Relaxed surfaces of La2PbBi (I41/amd)

Miller indices refer to the conventional cell with roughly a = 4.7 Å, c = 50.9 Å. A slab's termination, or an adsorbate's site, needn't be the most stable one. Unless it was free, the lattice is the bulk crystal's, which may come from another functional.

A (001) slab (4 Bi, 8 La and 4 Pb atoms), relaxed in RPBE with the first 12 atoms held:
16
Lattice="4.758 0 0 0 4.758 0 0 0 38.4266" pbc="T T F"
La 0 1.189 6.661
Pb 2.379 3.568 6.906
Pb 0 3.568 9.399
La 2.379 1.189 9.813
La 0 3.568 12.989
Bi 2.379 1.189 13.068
Bi 0 3.568 16.297
La 2.379 1.189 16.375
La 0 3.568 19.552
Pb 2.379 1.189 19.963
Pb 2.379 3.568 22.383
La 0 1.189 22.794
Bi 0 1.189 26.037
La 2.379 3.568 26.048
La 0 1.189 29.281
Bi 2.379 3.568 29.434

A (001) slab (4 Bi, 8 La and 4 Pb atoms), relaxed in RPBE with the first 12 atoms held:
16
Lattice="4.758 0 0 0 4.758 0 0 0 38.4266" pbc="T T F"
Bi 2.379 3.568 6.538
La 0 1.189 6.653
Bi 0 1.189 9.877
La 2.379 3.568 9.955
La 0 1.189 13.132
Pb 2.379 3.568 13.544
Pb 2.379 1.189 15.964
La 0 3.568 16.375
La 2.379 1.189 19.552
Bi 0 3.568 19.63
Bi 2.379 1.189 22.859
La 0 3.568 22.937
La 2.379 1.189 26.114
Pb 0 3.568 26.527
Pb 2.379 3.568 29.021
La 0 1.189 29.266

A (001) slab with N added as an adsorbate (8 Bi, 16 La, 1 N and 8 Pb atoms), relaxed in RPBE with the first 24 atoms held:
33
Lattice="4.758 4.758 0 -4.758 4.758 0 0 0 38.4266" pbc="T T F"
Bi -2.379 3.568 6.538
Bi 2.379 3.568 6.538
La 0 1.189 6.653
La 0 5.947 6.653
Bi 0 1.189 9.877
Bi 0 5.947 9.877
La -2.379 3.568 9.955
La 2.379 3.568 9.955
La 0 1.189 13.132
La 0 5.947 13.132
Pb -2.379 3.568 13.544
Pb 2.379 3.568 13.544
Pb -2.379 5.947 15.964
Pb 2.379 5.947 15.964
La 0 3.568 16.375
La 0 8.326 16.375
Bi 0 3.568 19.63
La -2.379 5.947 19.552
La 2.379 5.947 19.552
Bi 0 8.326 19.63
La 0 3.568 22.937
Bi -2.379 5.947 22.859
Bi 2.379 5.947 22.859
La 0 8.326 22.937
La -2.379 5.938 26.134
La 2.379 6.03 26.202
Pb 0.058 3.615 26.589
Pb -0.058 8.373 26.589
N 2.379 6.196 28.586
Pb 2.379 3.101 29.073
Pb -2.379 3.907 29.077
La -0.347 1.116 29.396
La 0.347 5.874 29.396

A (001) slab with N added as an adsorbate (8 Bi, 16 La, 1 N and 8 Pb atoms), relaxed in RPBE with the first 24 atoms held:
33
Lattice="4.758 4.758 0 -4.758 4.758 0 0 0 38.4266" pbc="T T F"
Bi -2.379 3.568 6.538
Bi 2.379 3.568 6.538
La 0 1.189 6.653
La 0 5.947 6.653
Bi 0 1.189 9.877
Bi 0 5.947 9.877
La -2.379 3.568 9.955
La 2.379 3.568 9.955
La 0 1.189 13.132
La 0 5.947 13.132
Pb -2.379 3.568 13.544
Pb 2.379 3.568 13.544
Pb -2.379 5.947 15.964
Pb 2.379 5.947 15.964
La 0 3.568 16.375
La 0 8.326 16.375
Bi 0 3.568 19.63
La -2.379 5.947 19.552
La 2.379 5.947 19.552
Bi 0 8.326 19.63
La 0 3.568 22.937
Bi -2.379 5.947 22.859
Bi 2.379 5.947 22.859
La 0 8.326 22.937
La -2.3 5.949 26.15
La 2.457 5.945 26.15
Pb 0.071 3.568 26.349
Pb 0.059 8.326 26.567
Pb -1.888 3.566 28.756
Pb 2.199 3.567 28.893
La 0.14 0.751 29.57
La 0.14 6.381 29.568
N -0.355 8.323 30.339

A (001) slab with N added as an adsorbate (8 Bi, 16 La, 1 N and 8 Pb atoms), relaxed in RPBE with the first 24 atoms held:
33
Lattice="4.758 4.758 0 -4.758 4.758 0 0 0 38.4266" pbc="T T F"
Bi -2.379 3.568 6.538
Bi 2.379 3.568 6.538
La 0 1.189 6.653
La 0 5.947 6.653
Bi 0 1.189 9.877
Bi 0 5.947 9.877
La -2.379 3.568 9.955
La 2.379 3.568 9.955
La 0 1.189 13.132
La 0 5.947 13.132
Pb -2.379 3.568 13.544
Pb 2.379 3.568 13.544
Pb -2.379 5.947 15.964
Pb 2.379 5.947 15.964
La 0 3.568 16.375
La 0 8.326 16.375
Bi 0 3.568 19.63
La -2.379 5.947 19.552
La 2.379 5.947 19.552
Bi 0 8.326 19.63
La 0 3.568 22.937
Bi -2.379 5.947 22.859
Bi 2.379 5.947 22.859
La 0 8.326 22.937
La -2.379 5.947 26.143
La 2.379 5.947 26.204
Pb 0 3.568 26.599
Pb 0 8.326 26.599
N 2.379 5.947 28.578
Pb 2.379 3.165 29.072
Pb -2.379 3.972 29.072
La -0.341 1.189 29.405
La 0.341 5.947 29.405

A (001) slab (8 Bi, 16 La and 8 Pb atoms), relaxed in RPBE with the first 24 atoms held:
32
Lattice="4.758 4.758 0 -4.758 4.758 0 0 0 38.4266" pbc="T T F"
Bi -2.379 3.568 6.538
Bi 2.379 3.568 6.538
La 0 1.189 6.653
La 0 5.947 6.653
Bi 0 1.189 9.877
Bi 0 5.947 9.877
La -2.379 3.568 9.955
La 2.379 3.568 9.955
La 0 1.189 13.132
La 0 5.947 13.132
Pb -2.379 3.568 13.544
Pb 2.379 3.568 13.544
Pb -2.379 5.947 15.964
Pb 2.379 5.947 15.964
La 0 3.568 16.375
La 0 8.326 16.375
Bi 0 3.568 19.63
La -2.379 5.947 19.552
La 2.379 5.947 19.552
Bi 0 8.326 19.63
La 0 3.568 22.937
Bi -2.379 5.947 22.859
Bi 2.379 5.947 22.859
La 0 8.326 22.937
La -2.379 5.937 26.125
La 2.379 5.933 26.123
Pb -0.002 3.556 26.529
Pb 0.002 8.314 26.529
Pb -2.379 3.549 29.018
Pb 2.379 3.557 29.028
La -0.002 1.175 29.256
La 0.002 5.933 29.256
